Relaxed structures from a DFT study of SiH3OC(CH3)(CHC(CH3)(O)) adsorbed on Mo(110)

They can include metastable forms and reference structures, such as a clean host or a free molecule. Learned potentials proposed many of the starting structures, and made any amorphous part.

A slab (C5H10Mo64O2Si), relaxed in rev-vdW-DF2 with the first 32 atoms held:
82
Lattice="10.9074 0 0 -3.6358 10.2836 0 0 0 25" pbc="T T F"
Mo 0 0 6
Mo 2.727 0 6
Mo 5.454 0 6
Mo 8.181 0 6
Mo -0.909 2.571 6
Mo 1.818 2.571 6
Mo 4.545 2.571 6
Mo 7.272 2.571 6
Mo -1.818 5.142 6
Mo 0.909 5.142 6
Mo 3.636 5.142 6
Mo 6.363 5.142 6
Mo -2.727 7.713 6
Mo 0 7.713 6
Mo 2.727 7.713 6
Mo 5.454 7.713 6
Mo 0.909 1.285 8.226
Mo 3.636 1.285 8.226
Mo 6.363 1.285 8.226
Mo 9.089 1.285 8.226
Mo 0 3.856 8.226
Mo 2.727 3.856 8.226
Mo 5.454 3.856 8.226
Mo 8.181 3.856 8.226
Mo -0.909 6.427 8.226
Mo 1.818 6.427 8.226
Mo 4.545 6.427 8.226
Mo 7.272 6.427 8.226
Mo -1.818 8.998 8.226
Mo 0.909 8.998 8.226
Mo 3.636 8.998 8.226
Mo 6.363 8.998 8.226
Mo 5.468 0.01 10.448
Mo 9.995 2.555 10.445
Mo 0.008 7.72 10.448
Mo 1.813 2.568 10.455
Mo 4.538 2.573 10.457
Mo 7.272 2.574 10.463
Mo -1.805 5.138 10.461
Mo 0.903 5.141 10.472
Mo 3.623 5.147 10.486
Mo 6.364 5.141 10.457
Mo 2.731 7.733 10.454
Mo 5.451 7.708 10.465
Mo 8.18 7.692 10.456
Mo -0.891 10.281 10.46
Mo 4.545 10.282 10.47
Mo 7.27 10.278 10.465
Mo 0.901 1.307 12.617
Mo 3.631 1.315 12.589
Mo 6.364 1.292 12.603
Mo 9.079 1.307 12.597
Mo 2.798 3.789 12.645
Mo 5.504 3.828 12.609
Mo 0.007 3.854 12.618
Mo 8.168 3.863 12.597
Mo 4.58 6.444 12.595
Mo 7.26 6.42 12.601
Mo -1.818 9.008 12.646
Mo 3.653 9.02 12.61
Mo 6.338 9.014 12.63
Mo -0.96 6.409 12.706
Mo 1.789 6.455 12.686
Mo 0.956 8.993 12.669
H -3.107 9.901 13.728
O 2.727 5.204 14.213
C 0.351 5.421 14.511
H 1.056 8.964 14.533
H 0.271 4.275 14.623
C 1.697 5.916 14.816
Si -0.576 8.78 14.808
C -0.879 6.121 14.95
H 8.865 4.295 15.229
H 8.002 5.807 15.647
C 8.979 5.3 15.671
O -0.684 7.326 15.652
H 3.084 7.159 15.861
H -0.65 9.741 15.954
C 2.149 6.615 16.061
H 1.393 7.304 16.447
H -1.636 5.178 16.732
H 2.355 5.859 16.84

A slab (C5H10Mo64O2Si), relaxed in rev-vdW-DF2 with the first 32 atoms held:
82
Lattice="10.9074 0 0 -3.6358 10.2836 0 0 0 25" pbc="T T F"
Mo 0 0 6
Mo 2.727 0 6
Mo 5.454 0 6
Mo 8.181 0 6
Mo -0.909 2.571 6
Mo 1.818 2.571 6
Mo 4.545 2.571 6
Mo 7.272 2.571 6
Mo -1.818 5.142 6
Mo 0.909 5.142 6
Mo 3.636 5.142 6
Mo 6.363 5.142 6
Mo -2.727 7.713 6
Mo 0 7.713 6
Mo 2.727 7.713 6
Mo 5.454 7.713 6
Mo 0.909 1.285 8.226
Mo 3.636 1.285 8.226
Mo 6.363 1.285 8.226
Mo 9.089 1.285 8.226
Mo 0 3.856 8.226
Mo 2.727 3.856 8.226
Mo 5.454 3.856 8.226
Mo 8.181 3.856 8.226
Mo -0.909 6.427 8.226
Mo 1.818 6.427 8.226
Mo 4.545 6.427 8.226
Mo 7.272 6.427 8.226
Mo -1.818 8.998 8.226
Mo 0.909 8.998 8.226
Mo 3.636 8.998 8.226
Mo 6.363 8.998 8.226
Mo 2.727 0.022 10.445
Mo -0.889 2.567 10.448
Mo 1.832 2.583 10.444
Mo 0.912 5.142 10.45
Mo 6.347 5.132 10.437
Mo 4.539 10.265 10.441
Mo 5.445 0.005 10.464
Mo 4.551 2.567 10.468
Mo 7.275 2.568 10.467
Mo 3.639 5.141 10.471
Mo 9.079 5.151 10.481
Mo -0.018 7.716 10.479
Mo 2.725 7.715 10.468
Mo 5.455 7.706 10.47
Mo 8.166 7.715 10.481
Mo 7.262 10.278 10.466
Mo 0.979 1.295 12.649
Mo 3.662 1.273 12.621
Mo 6.335 1.292 12.609
Mo 0.005 3.899 12.592
Mo 2.734 3.87 12.587
Mo 5.458 3.861 12.607
Mo 8.162 3.871 12.585
Mo -0.8 6.373 12.649
Mo 1.798 6.437 12.616
Mo 4.571 6.408 12.593
Mo 0.882 9.008 12.595
Mo 3.633 8.997 12.598
Mo 9.081 1.329 12.657
Mo 7.242 6.432 12.652
Mo -1.854 8.968 12.697
Mo 6.25 9.037 12.696
O -2.198 7.161 14.056
H 1.342 1.234 14.429
H 8.783 1.843 14.397
Si -0.388 1.603 14.733
C -2.498 8.394 14.749
C 6.955 8.382 14.987
H 6.503 7.38 15.052
C 6.17 9.403 15.5
H -0.511 8.61 15.58
H -0.249 2.745 15.687
H 4.374 8.208 15.678
H 4.11 9.982 15.709
O 10.331 0.319 15.844
C -1.562 8.676 15.897
C 4.784 9.169 16.019
H -1.748 9.691 16.276
H -1.733 7.958 16.72
H 4.818 9.174 17.123

A slab (C5H10Mo64O2Si), relaxed in rev-vdW-DF2 with the first 32 atoms held:
82
Lattice="10.9074 0 0 -3.6358 10.2836 0 0 0 25" pbc="T T F"
Mo 0 0 6
Mo 2.727 0 6
Mo 5.454 0 6
Mo 8.181 0 6
Mo -0.909 2.571 6
Mo 1.818 2.571 6
Mo 4.545 2.571 6
Mo 7.272 2.571 6
Mo -1.818 5.142 6
Mo 0.909 5.142 6
Mo 3.636 5.142 6
Mo 6.363 5.142 6
Mo -2.727 7.713 6
Mo 0 7.713 6
Mo 2.727 7.713 6
Mo 5.454 7.713 6
Mo 0.909 1.285 8.226
Mo 3.636 1.285 8.226
Mo 6.363 1.285 8.226
Mo 9.089 1.285 8.226
Mo 0 3.856 8.226
Mo 2.727 3.856 8.226
Mo 5.454 3.856 8.226
Mo 8.181 3.856 8.226
Mo -0.909 6.427 8.226
Mo 1.818 6.427 8.226
Mo 4.545 6.427 8.226
Mo 7.272 6.427 8.226
Mo -1.818 8.998 8.226
Mo 0.909 8.998 8.226
Mo 3.636 8.998 8.226
Mo 6.363 8.998 8.226
Mo 2.709 0.02 10.44
Mo 4.559 2.589 10.443
Mo 0.922 5.15 10.444
Mo 8.169 7.693 10.433
Mo 4.539 10.266 10.427
Mo 7.268 10.264 10.448
Mo 5.448 0.005 10.479
Mo -0.887 2.563 10.498
Mo 1.821 2.572 10.488
Mo 7.282 2.558 10.479
Mo -1.805 5.129 10.482
Mo 3.633 5.14 10.469
Mo 6.364 5.139 10.456
Mo -0.004 7.719 10.475
Mo 2.726 7.712 10.462
Mo 5.451 7.706 10.467
Mo 6.371 1.276 12.608
Mo 5.477 3.844 12.596
Mo 2.7 3.867 12.591
Mo 8.139 3.946 12.646
Mo 1.824 6.429 12.607
Mo 4.541 6.424 12.588
Mo 7.295 6.422 12.594
Mo -0.88 6.456 12.582
Mo 0.962 8.975 12.607
Mo 3.631 8.994 12.593
Mo 6.357 8.994 12.574
Mo 3.659 1.284 12.668
Mo 9.084 1.258 12.658
Mo 0.014 3.874 12.679
Mo -1.817 9.008 12.656
Mo 0.891 1.298 12.776
O 9.439 3.491 14.238
H -1.767 8.757 14.441
H 3.758 1.381 14.475
C 9.178 2.17 14.688
Si -0.871 10.247 14.695
C 10.345 1.307 14.798
C 0.822 1.748 15
H 10.138 0.329 15.249
H 0.561 3.926 15.284
H 7.199 2.62 15.431
O 1.605 0.752 15.637
H 2.211 3.291 15.563
C 1.136 3.072 15.668
H -0.007 9.624 15.747
C 8.116 2.103 15.756
H 7.866 1.057 15.98
H 8.475 2.582 16.685
H 0.919 2.983 16.749

A slab (C5H10Mo64O2Si), relaxed in rev-vdW-DF2 with the first 32 atoms held:
82
Lattice="10.9074 0 0 -3.6358 10.2836 0 0 0 25" pbc="T T F"
Mo 0 0 6
Mo 2.727 0 6
Mo 5.454 0 6
Mo 8.181 0 6
Mo -0.909 2.571 6
Mo 1.818 2.571 6
Mo 4.545 2.571 6
Mo 7.272 2.571 6
Mo -1.818 5.142 6
Mo 0.909 5.142 6
Mo 3.636 5.142 6
Mo 6.363 5.142 6
Mo -2.727 7.713 6
Mo 0 7.713 6
Mo 2.727 7.713 6
Mo 5.454 7.713 6
Mo 0.909 1.285 8.226
Mo 3.636 1.285 8.226
Mo 6.363 1.285 8.226
Mo 9.089 1.285 8.226
Mo 0 3.856 8.226
Mo 2.727 3.856 8.226
Mo 5.454 3.856 8.226
Mo 8.181 3.856 8.226
Mo -0.909 6.427 8.226
Mo 1.818 6.427 8.226
Mo 4.545 6.427 8.226
Mo 7.272 6.427 8.226
Mo -1.818 8.998 8.226
Mo 0.909 8.998 8.226
Mo 3.636 8.998 8.226
Mo 6.363 8.998 8.226
Mo 6.35 5.117 10.443
Mo 8.165 7.7 10.438
Mo 2.716 0.024 10.482
Mo 5.456 -0.001 10.454
Mo 8.186 -0.001 10.457
Mo -0.886 2.554 10.476
Mo 1.825 2.577 10.469
Mo 4.566 2.575 10.453
Mo 7.287 2.56 10.456
Mo 3.628 5.144 10.464
Mo 9.084 5.136 10.461
Mo 0.896 5.155 10.452
Mo -0.029 7.723 10.482
Mo 2.716 7.724 10.47
Mo 5.441 7.703 10.458
Mo -3.619 10.281 10.457
Mo 3.738 1.294 12.595
Mo 6.384 1.294 12.614
Mo 9.103 1.304 12.609
Mo 8.209 3.819 12.619
Mo 0.028 3.853 12.576
Mo 2.715 3.923 12.579
Mo 5.458 3.87 12.579
Mo 1.833 6.443 12.579
Mo 4.545 6.425 12.621
Mo 7.219 6.375 12.59
Mo 0.916 9.015 12.649
Mo 3.591 9.012 12.611
Mo 6.302 9.036 12.64
Mo 0.956 1.32 12.749
Mo -0.905 6.475 12.727
Mo -1.823 9.014 12.688
H 8.461 5.471 13.706
O 2.447 1.412 14.284
H 6.185 9.123 14.503
H -0.207 5.978 14.584
C -0.858 9.322 14.624
C 1.877 0.204 14.698
Si 6.803 7.592 14.739
C -1.387 7.951 14.804
H 0.217 9.498 14.889
C -0.397 6.898 15.255
H 0.606 7.301 15.452
O -2.595 7.807 15.499
H 0.21 1.214 15.644
C 0.976 0.461 15.888
H 5.972 7.301 15.949
H -0.802 6.42 16.16
H -3.146 9.836 16.249
H 1.604 0.87 16.7

A slab (C5H10Mo64O2Si), relaxed in rev-vdW-DF2 with the first 32 atoms held:
82
Lattice="10.9074 0 0 -3.6358 10.2836 0 0 0 25" pbc="T T F"
Mo 0 0 6
Mo 2.727 0 6
Mo 5.454 0 6
Mo 8.181 0 6
Mo -0.909 2.571 6
Mo 1.818 2.571 6
Mo 4.545 2.571 6
Mo 7.272 2.571 6
Mo -1.818 5.142 6
Mo 0.909 5.142 6
Mo 3.636 5.142 6
Mo 6.363 5.142 6
Mo -2.727 7.713 6
Mo 0 7.713 6
Mo 2.727 7.713 6
Mo 5.454 7.713 6
Mo 0.909 1.285 8.226
Mo 3.636 1.285 8.226
Mo 6.363 1.285 8.226
Mo 9.089 1.285 8.226
Mo 0 3.856 8.226
Mo 2.727 3.856 8.226
Mo 5.454 3.856 8.226
Mo 8.181 3.856 8.226
Mo -0.909 6.427 8.226
Mo 1.818 6.427 8.226
Mo 4.545 6.427 8.226
Mo 7.272 6.427 8.226
Mo -1.818 8.998 8.226
Mo 0.909 8.998 8.226
Mo 3.636 8.998 8.226
Mo 6.363 8.998 8.226
Mo 7.27 2.551 10.443
Mo 0.012 7.721 10.437
Mo 4.524 10.265 10.447
Mo 2.718 0.002 10.463
Mo 5.44 0.002 10.458
Mo 1.813 2.584 10.457
Mo 4.538 2.573 10.467
Mo 10.001 2.553 10.456
Mo 3.644 5.145 10.466
Mo 6.378 5.136 10.482
Mo 9.091 5.12 10.463
Mo 0.913 5.158 10.452
Mo -2.719 7.703 10.476
Mo 2.731 7.715 10.474
Mo 5.46 7.708 10.458
Mo 7.26 10.283 10.463
Mo 3.666 1.287 12.617
Mo 6.351 1.32 12.62
Mo 9.07 1.322 12.638
Mo 5.434 3.879 12.585
Mo 4.571 6.426 12.622
Mo 1.823 6.456 12.583
Mo -1.798 8.986 12.606
Mo 0.9 9.04 12.589
Mo 3.664 9.002 12.584
Mo 6.375 8.981 12.61
Mo 0.952 1.233 12.674
Mo 2.764 3.849 12.652
Mo 0.139 3.882 12.659
Mo 8.226 3.87 12.684
Mo -0.901 6.44 12.66
Mo 7.205 6.47 12.656
H 7.812 2.122 13.788
O 8.466 5.412 14.147
H 1.042 1.145 14.555
C -0.028 5.369 14.617
C -1.326 6.031 14.749
Si 10.353 1.552 14.793
C 0.432 3.967 14.85
H 0.767 6.074 14.944
H 2.561 4.515 14.961
H 2.169 2.849 15.518
O -0.469 3.098 15.505
C 1.806 3.885 15.492
H -2.509 7.614 15.598
C -1.655 6.973 15.866
H 10.096 0.698 15.998
H -0.79 7.614 16.087
H 1.778 4.268 16.53
H -1.911 6.409 16.781
